Relaxed structures: P-3m1 TiSe2(0001) on C2/m Sc2Si2O7(110)

9 cells of TiSe2(0001) on 4 of Sc2Si2O7(110), with [5-4-10] along [001]; the film is strained by +3.6% and −2.2% in the plane and +0.0% along its normal. The learned potential PET-MAD placed the film on the substrate, for up to three pairs of terminations. DFT then relaxed up to 6 Å on each side of the interface, with the rest of the substrate held and the rest of the film rigid, and the same atoms of each slab alone.

The interface (112 O, 32 Sc, 36 Se, 32 Si and 18 Ti atoms), relaxed in r2SCAN+rVV10:
230
Lattice="9.362 0 0 -1.4331 10.609 0 0 0 44.8" pbc="T T F"
O 4.284 2.594 6.862
O 8.965 2.594 6.862
O 3.568 7.899 6.862
O 8.249 7.899 6.862
O 2.627 0.288 7.098
O 7.308 0.288 7.098
O 1.91 5.593 7.098
O 6.591 5.593 7.098
Sc 1.027 3.838 7.534
Sc 5.708 3.838 7.534
Sc 0.31 9.142 7.534
Sc 4.991 9.142 7.534
Si 3.384 1.568 7.744
Si 8.065 1.568 7.744
Si 2.668 6.873 7.744
Si 7.349 6.873 7.744
O 2.278 2.558 8.511
O 6.959 2.558 8.511
O 1.561 7.863 8.511
O 6.242 7.863 8.511
O 4.35 1.012 8.945
O 9.031 1.012 8.945
O 3.634 6.317 8.945
O 8.315 6.317 8.945
O 0.387 4.141 9.398
O 5.068 4.141 9.398
O -0.33 9.445 9.398
O 4.351 9.445 9.398
Si 0.214 0.021 10.089
Si 4.895 0.021 10.089
Si -0.503 5.325 10.089
Si 4.178 5.325 10.089
Sc 1.796 2.886 10.528
Sc 6.477 2.886 10.528
Sc 1.079 8.191 10.528
Sc 5.761 8.191 10.528
O 2.916 4.656 10.871
O 7.597 4.656 10.871
O 2.199 9.961 10.871
O 6.88 9.961 10.871
O 1.131 0.978 11.04
O 5.812 0.978 11.04
O 0.415 6.282 11.04
O 5.096 6.282 11.04
O 3.193 2.13 12.021
O 7.874 2.13 12.021
O 0.66 3.803 12.022
O 5.341 3.803 12.022
O 2.477 7.435 12.021
O 7.158 7.435 12.021
O -0.057 9.108 12.022
O 4.624 9.108 12.022
Sc 2.531 0.199 12.452
Sc 7.212 0.199 12.452
Sc 1.815 5.504 12.452
Sc 6.496 5.504 12.452
Si 4.122 3.158 12.885
Si 8.803 3.158 12.885
Si 3.406 8.462 12.885
Si 8.087 8.462 12.885
O 3.193 4.277 13.626
O 7.874 4.277 13.626
O 2.477 9.582 13.626
O 7.158 9.582 13.626
O 0.191 2.305 14.026
O 4.872 2.305 14.026
O -0.526 7.609 14.026
O 4.155 7.609 14.026
O 1.869 0.332 14.426
O 6.551 0.332 14.426
O 1.153 5.636 14.426
O 5.834 5.636 14.426
Si 0.941 1.451 15.167
Si 5.622 1.451 15.167
Si 0.224 6.756 15.167
Si 4.905 6.756 15.167
Sc 2.531 4.41 15.6
Sc 7.212 4.41 15.6
Sc 1.815 9.714 15.6
Sc 6.496 9.714 15.6
O 4.403 0.806 16.03
O 9.084 0.806 16.03
O 1.869 2.479 16.032
O 6.551 2.479 16.032
O 3.687 6.11 16.03
O 8.368 6.11 16.03
O 1.153 7.783 16.032
O 5.834 7.783 16.032
O 3.91 3.63 17.109
O 8.591 3.63 17.109
O 1.376 5.303 17.11
O 6.057 5.303 17.11
O 3.193 8.935 17.109
O 7.874 8.935 17.109
O 0.66 10.608 17.11
O 5.341 10.608 17.11
Sc 3.248 1.7 17.54
Sc 7.929 1.7 17.54
Sc 2.531 7.004 17.54
Sc 7.212 7.004 17.54
Si 0.158 4.657 17.973
Si 4.839 4.657 17.973
Si -0.559 9.962 17.973
Si 4.122 9.962 17.973
O -0.055 0.473 18.714
O 4.626 0.473 18.714
O -0.771 5.777 18.714
O 3.91 5.777 18.714
O 0.907 3.804 19.114
O 5.588 3.804 19.114
O 0.191 9.109 19.114
O 4.872 9.109 19.114
O 2.586 1.832 19.514
O 7.267 1.832 19.514
O 1.869 7.136 19.514
O 6.551 7.136 19.514
Si 1.657 2.951 20.255
Si 6.338 2.951 20.255
Si 0.941 8.256 20.255
Si 5.622 8.256 20.255
Sc 3.965 0.605 20.688
Sc 8.646 0.605 20.688
Sc 3.248 5.91 20.688
Sc 7.929 5.91 20.688
O 0.442 2.303 21.112
O 5.121 2.311 21.118
O 2.59 3.96 21.132
O 7.275 3.96 21.128
O -0.276 7.612 21.114
O 4.407 7.61 21.114
O 1.873 9.267 21.13
O 6.558 9.265 21.129
O -0.039 5.141 22.085
O 4.647 5.122 22.084
O -0.745 10.431 22.1
O 3.922 10.441 22.064
O 7.551 1.443 22.274
O 2.86 1.455 22.276
O 2.146 6.762 22.265
O 6.826 6.757 22.27
Sc 3.991 3.212 22.618
Sc 8.682 3.223 22.601
Sc 3.278 8.526 22.608
Sc 7.963 8.518 22.608
Si 6.283 0.763 23.033
Si 0.889 6.082 23.047
Si 5.561 6.08 23.038
Si 1.602 0.778 23.059
O 4.653 7.236 23.747
O 0.691 1.937 23.763
O 5.412 1.939 23.761
O 0.011 7.251 23.778
O 1.46 5.023 24.121
O 5.367 10.291 24.113
O 6.103 5.069 24.169
O 0.736 10.387 24.189
O 8.211 3.569 24.597
O 2.795 8.819 24.623
O 7.489 8.842 24.615
O 3.519 3.497 24.651
Si 6.324 9.786 25.337
Si 2.375 4.481 25.36
Si 7.102 4.556 25.351
Si 1.713 9.836 25.377
Sc 0.004 2.239 25.623
Sc 4.804 2.261 25.638
Sc 4.007 7.509 25.616
Sc -0.638 7.607 25.653
O 3.933 0.49 26.016
O 8.444 0.485 25.984
O 3.103 5.76 26.03
O 7.835 5.842 25.998
O 1.442 3.479 26.229
O 5.456 8.741 26.22
O 6.24 3.524 26.25
O 0.81 8.845 26.286
Se 7.984 8.455 28.93
Se 2.865 0.225 29.026
Se 8.956 1.425 29.005
Se 5.631 2.534 29.035
Se 8.48 4.895 28.999
Se 5.186 6.093 28.966
Se 1.932 7.278 28.989
Se 4.693 9.667 29.018
Se 2.41 3.742 29.068
Ti 6.913 0.964 30.534
Ti 6.461 4.514 30.498
Ti 3.174 5.676 30.534
Ti -0.11 6.862 30.461
Ti 5.949 8.045 30.481
Ti 2.677 9.224 30.513
Ti -0.579 10.409 30.485
Ti 3.638 2.147 30.59
Ti 0.382 3.342 30.556
Se 7.701 2.925 32.029
Se 4.455 4.117 32.049
Se 1.146 5.306 32.028
Se 7.234 6.467 31.985
Se 3.961 7.64 32.019
Se 0.652 8.801 31.999
Se 6.766 9.974 31.995
Se 4.911 0.549 32.065
Se 1.605 1.719 32.057
Se 2.898 0.119 35.059
Se 8.98 1.298 35.059
Se 5.7 2.477 35.059
Se 2.42 3.656 35.059
Se 8.502 4.834 35.059
Se 5.222 6.013 35.059
Se 1.942 7.192 35.059
Se 8.024 8.371 35.059
Se 4.745 9.55 35.059
Ti 6.959 0.873 36.571
Ti 3.679 2.052 36.571
Ti 0.399 3.231 36.571
Ti 6.481 4.409 36.571
Ti 3.201 5.588 36.571
Ti -0.079 6.767 36.571
Ti 6.003 7.946 36.571
Ti 2.724 9.124 36.571
Ti -0.556 10.303 36.571
Se 4.937 0.464 38.08
Se 1.657 1.643 38.08
Se 7.739 2.822 38.08
Se 4.459 4 38.08
Se 1.179 5.179 38.08
Se 7.261 6.358 38.08
Se 3.981 7.537 38.08
Se 0.702 8.716 38.08
Se 6.784 9.894 38.08

The strained slab of P-3m1 TiSe2(0001) alone (36 Se and 18 Ti atoms), relaxed in r2SCAN+rVV10:
54
Lattice="9.362 0 0 -1.4331 10.609 0 0 0 22.4" pbc="T T F"
Se 2.857 0.233 6.588
Se 8.94 1.412 6.588
Se 5.659 2.591 6.588
Se 2.379 3.769 6.588
Se 8.461 4.947 6.587
Se 5.181 6.127 6.587
Se 1.902 7.307 6.588
Se 7.983 8.485 6.588
Se 4.703 9.663 6.588
Ti 6.929 0.988 8.098
Ti 3.647 2.165 8.1
Ti 0.367 3.347 8.102
Ti 6.448 4.524 8.1
Ti 3.167 5.702 8.098
Ti -0.112 6.882 8.095
Ti 5.971 8.06 8.099
Ti 2.692 9.24 8.103
Ti -0.588 10.419 8.101
Se 4.899 0.585 9.609
Se 1.619 1.764 9.609
Se 7.701 2.942 9.609
Se 4.421 4.121 9.608
Se 1.14 5.3 9.608
Se 7.223 6.479 9.608
Se 3.943 7.657 9.609
Se 0.663 8.835 9.609
Se 6.745 10.015 9.609
Se 2.883 0.153 12.672
Se 8.965 1.332 12.672
Se 5.685 2.511 12.672
Se 2.405 3.69 12.672
Se 8.487 4.869 12.672
Se 5.207 6.047 12.672
Se 1.928 7.226 12.672
Se 8.01 8.405 12.672
Se 4.73 9.584 12.672
Ti 6.944 0.907 14.184
Ti 3.664 2.086 14.184
Ti 0.384 3.265 14.184
Ti 6.466 4.444 14.184
Ti 3.187 5.622 14.184
Ti -0.093 6.801 14.184
Ti 5.989 7.98 14.184
Ti 2.709 9.159 14.184
Ti -0.571 10.337 14.184
Se 4.922 0.498 15.692
Se 1.642 1.677 15.692
Se 7.724 2.856 15.692
Se 4.444 4.035 15.692
Se 1.164 5.213 15.692
Se 7.247 6.392 15.692
Se 3.967 7.571 15.692
Se 0.687 8.75 15.692
Se 6.769 9.929 15.692
